Relaxed structures: Fm-3m BaF2(111) on P63/mmc WS2(0001)

4 cells of BaF2(111) on 7 of WS2(0001), with [1-10] along [5-4-10]; the film is strained by −3.7% and −3.7% in the plane and +3.4% along its normal. The learned potential PET-MAD placed the film on the substrate, for up to three pairs of terminations. DFT then relaxed up to 6 Å on each side of the interface, with the rest of the substrate held and the rest of the film rigid, and the same atoms of each slab alone.

The strained slab of Fm-3m BaF2(111) alone (24 Ba and 48 F atoms), relaxed in r2SCAN+rVV10:
72
Lattice="-1.5837 8.2292 0 -6.3348 -5.4861 0 0 0 33.6" pbc="T T F"
F -6.681 -1.239 6.666
F -3.512 1.506 6.665
F -7.471 2.877 6.666
F -4.304 5.619 6.665
Ba -5.098 -3.067 7.603
Ba -1.929 -0.324 7.601
Ba -5.889 1.047 7.602
Ba -2.723 3.79 7.602
F -4.303 -0.781 8.595
F -1.137 1.961 8.597
F -5.098 3.334 8.597
F -1.928 6.076 8.596
F -5.096 -3.064 10.286
F -1.927 -0.322 10.287
F -5.887 1.05 10.287
F -2.722 3.794 10.288
Ba -4.304 -0.779 11.276
Ba -1.138 1.964 11.276
Ba -5.097 3.336 11.277
Ba -1.929 6.079 11.277
F -6.679 -1.235 12.261
F -3.511 1.508 12.261
F -7.471 2.88 12.261
F -4.303 5.623 12.261
F -4.303 -0.777 13.986
F -1.135 1.966 13.986
F -5.095 3.337 13.986
F -1.927 6.08 13.986
Ba -6.678 -1.235 14.961
Ba -3.511 1.508 14.961
Ba -7.47 2.88 14.961
Ba -4.303 5.623 14.961
F -5.095 -3.064 15.937
F -1.928 -0.321 15.937
F -5.887 1.051 15.937
F -2.72 3.794 15.937
F -6.678 -1.234 17.662
F -3.511 1.509 17.662
F -7.47 2.88 17.662
F -4.303 5.623 17.662
Ba -5.095 -3.064 18.637
Ba -1.927 -0.321 18.637
Ba -5.886 1.051 18.637
Ba -2.719 3.794 18.637
F -4.303 -0.778 19.613
F -1.136 1.965 19.613
F -5.095 3.337 19.613
F -1.928 6.08 19.613
F -5.095 -3.063 21.337
F -1.927 -0.32 21.337
F -5.886 1.051 21.337
F -2.719 3.794 21.337
Ba -4.308 -0.778 22.322
Ba -1.141 1.965 22.322
Ba -5.1 3.336 22.322
Ba -1.933 6.079 22.322
F -6.678 -1.234 23.312
F -3.511 1.509 23.312
F -7.47 2.881 23.312
F -4.303 5.624 23.312
F -4.305 -0.781 25.004
F -1.137 1.962 25.004
F -5.097 3.333 25.004
F -1.929 6.077 25.004
Ba -6.681 -1.241 25.999
Ba -3.514 1.502 25.999
Ba -7.473 2.873 25.999
Ba -4.306 5.616 25.999
F -5.096 -3.066 26.935
F -1.929 -0.323 26.935
F -5.888 1.049 26.935
F -2.721 3.792 26.935
